Relaxed structures: Al0.125Ga0.875As/AlAs0.375P0.625 on GaAs(001)

Each layer is strained to the substrate's lattice, and an alloy is one quasirandom cell.

A superlattice of the two layers (Al28As35Ga20P13), relaxed in r2SCAN:
96
Lattice="7.9917 0 0 0 7.9917 0 0 0 33.2201" pbc="T T T"
Ga 4.007 4.001 0.745
Ga 7.98 4.032 0.716
Al 7.979 7.95 0.714
Ga 4.007 7.987 0.747
As 1.991 4.003 2.13
As 1.988 7.984 2.128
As 6.001 4 2.154
As 6.004 7.986 2.152
Ga 1.991 1.997 3.537
Ga 1.999 5.994 3.55
Al 6.001 1.996 3.551
Ga 5.993 5.994 3.562
As 3.994 1.999 4.946
As 0.002 1.998 4.96
As 0.004 5.994 4.964
As 3.993 5.993 4.963
Ga 0.003 0.001 6.371
Ga 3.993 0.003 6.365
Ga 0.003 3.995 6.37
Ga 3.993 3.993 6.365
As 1.999 0 7.779
As 5.993 0.001 7.777
As 2 3.995 7.777
As 5.992 3.994 7.776
Ga 1.998 1.999 9.184
Ga 5.994 1.999 9.187
Ga 1.999 5.992 9.183
Ga 5.994 5.992 9.186
As 0.003 1.995 10.598
As 3.993 1.998 10.597
As 0.004 5.996 10.598
As 3.992 5.994 10.595
Al 0.004 -0.001 12.01
Ga 0.004 3.996 12.004
Ga 3.992 3.997 12.005
Ga 3.992 7.991 12.007
As 1.998 0.003 13.43
As 5.994 0.004 13.407
As 1.999 3.994 13.429
As 5.992 3.991 13.407
Al 5.985 1.997 14.82
Ga 2 5.994 14.841
Ga 5.993 5.993 14.808
Ga 2.006 1.998 14.854
As 7.971 1.998 16.24
As 4.014 5.993 16.242
As 7.975 5.994 16.239
As 4.016 2 16.264
Al 7.945 0.001 17.647
Al 7.945 3.995 17.647
Al 4.043 4.007 17.665
Al 4.043 7.981 17.663
As 1.991 4.006 19.015
P 6.002 4.004 19.025
As 1.991 7.982 19.014
P 6.002 7.984 19.024
Al 5.997 1.998 20.336
Al 1.996 1.998 20.401
Al 1.956 5.994 20.435
Al 6.033 5.994 20.367
As 4.012 1.998 21.776
As 7.977 1.998 21.777
As 4.01 5.994 21.771
P 7.976 5.994 21.761
Al 7.986 4.047 23.133
Al 7.986 7.941 23.133
Al 4.001 4 23.181
Al 4.001 7.988 23.181
P 1.982 4.011 24.472
P 6.009 4.011 24.47
P 1.982 7.977 24.472
P 6.009 7.977 24.47
Al 1.949 1.998 25.771
Al 6.041 1.998 25.752
Al 1.994 5.994 25.814
Al 5.998 5.994 25.796
As 4.008 1.998 27.122
P 7.978 1.998 27.121
P 4.01 5.994 27.116
P 7.979 5.994 27.119
Al 7.948 3.999 28.433
Al 7.948 7.989 28.433
Al 4.042 4.047 28.478
Al 4.041 7.942 28.479
As 1.984 4.013 29.815
P 6.01 4.013 29.817
As 1.983 7.975 29.817
P 6.011 7.976 29.819
Al 5.998 2 31.115
Al 1.995 2 31.19
Al 1.94 5.993 31.243
Al 6.049 5.993 31.168
As 4.015 1.998 32.555
As 7.972 1.995 32.56
As 4.012 5.994 32.551
P 7.972 5.993 32.576
